Relaxed structures from a DFT study of the reaction IrF6* + Si* → IrF5* + SiF* on Ir(111) precovered with 7.8 Si per nm²

They can include metastable forms and reference structures, such as a clean host or a free molecule. Learned potentials proposed many of the starting structures, and made any amorphous part.

A slab (Ir96Si8), relaxed in rev-vdW-DF2 with the first 64 atoms held:
104
Lattice="10.9144 0 0 -5.4572 9.4522 0 0 0 30" pbc="T T F"
Ir 1.364 0.788 6
Ir 4.093 0.788 6
Ir 6.822 0.788 6
Ir 9.55 0.788 6
Ir 0 3.151 6
Ir 2.729 3.151 6
Ir 5.457 3.151 6
Ir 8.186 3.151 6
Ir -1.364 5.514 6
Ir 1.364 5.514 6
Ir 4.093 5.514 6
Ir 6.822 5.514 6
Ir -2.729 7.877 6
Ir 0 7.877 6
Ir 2.729 7.877 6
Ir 5.457 7.877 6
Ir 0 0 8.228
Ir 2.729 0 8.228
Ir 5.457 0 8.228
Ir 8.186 0 8.228
Ir -1.364 2.363 8.228
Ir 1.364 2.363 8.228
Ir 4.093 2.363 8.228
Ir 6.822 2.363 8.228
Ir -2.729 4.726 8.228
Ir 0 4.726 8.228
Ir 2.729 4.726 8.228
Ir 5.457 4.726 8.228
Ir -4.093 7.089 8.228
Ir -1.364 7.089 8.228
Ir 1.364 7.089 8.228
Ir 4.093 7.089 8.228
Ir 0 1.575 10.456
Ir 2.729 1.575 10.456
Ir 5.457 1.575 10.456
Ir 8.186 1.575 10.456
Ir -1.364 3.938 10.456
Ir 1.364 3.938 10.456
Ir 4.093 3.938 10.456
Ir 6.822 3.938 10.456
Ir -2.729 6.301 10.456
Ir 0 6.301 10.456
Ir 2.729 6.301 10.456
Ir 5.457 6.301 10.456
Ir -4.093 8.665 10.456
Ir -1.364 8.665 10.456
Ir 1.364 8.665 10.456
Ir 4.093 8.665 10.456
Ir 1.364 0.788 12.684
Ir 4.093 0.788 12.684
Ir 6.822 0.788 12.684
Ir 9.55 0.788 12.684
Ir 0 3.151 12.684
Ir 2.729 3.151 12.684
Ir 5.457 3.151 12.684
Ir 8.186 3.151 12.684
Ir -1.364 5.514 12.684
Ir 1.364 5.514 12.684
Ir 4.093 5.514 12.684
Ir 6.822 5.514 12.684
Ir -2.729 7.877 12.684
Ir 0 7.877 12.684
Ir 2.729 7.877 12.684
Ir 5.457 7.877 12.684
Ir -1.352 2.349 14.9
Ir 4.106 2.349 14.9
Ir 1.373 2.362 14.889
Ir 6.83 2.363 14.889
Ir 0.001 4.725 14.891
Ir 2.728 4.714 14.898
Ir 5.458 4.725 14.891
Ir 8.185 4.714 14.898
Ir -4.084 7.089 14.889
Ir -1.352 7.075 14.9
Ir 1.373 7.089 14.889
Ir 4.106 7.075 14.9
Ir -2.73 9.44 14.898
Ir 2.728 9.44 14.898
Ir -5.456 9.451 14.891
Ir 0.001 9.451 14.891
Ir 0.038 1.564 17.129
Ir 5.495 1.564 17.13
Ir 1.351 3.931 17.131
Ir 6.809 3.931 17.131
Ir 0.038 6.29 17.129
Ir 5.495 6.29 17.129
Ir -4.106 8.658 17.131
Ir 1.351 8.658 17.131
Ir 2.71 1.57 17.17
Ir 8.167 1.57 17.17
Ir -1.325 3.927 17.179
Ir 4.132 3.927 17.179
Ir -2.747 6.296 17.17
Ir 2.71 6.296 17.17
Ir -1.325 8.653 17.179
Ir 4.132 8.653 17.179
Si -1.256 2.285 18.995
Si 4.201 2.285 18.995
Si 2.647 4.665 18.996
Si 8.104 4.665 18.996
Si -1.256 7.01 18.995
Si 4.201 7.011 18.995
Si -2.81 9.39 18.996
Si 2.647 9.391 18.996
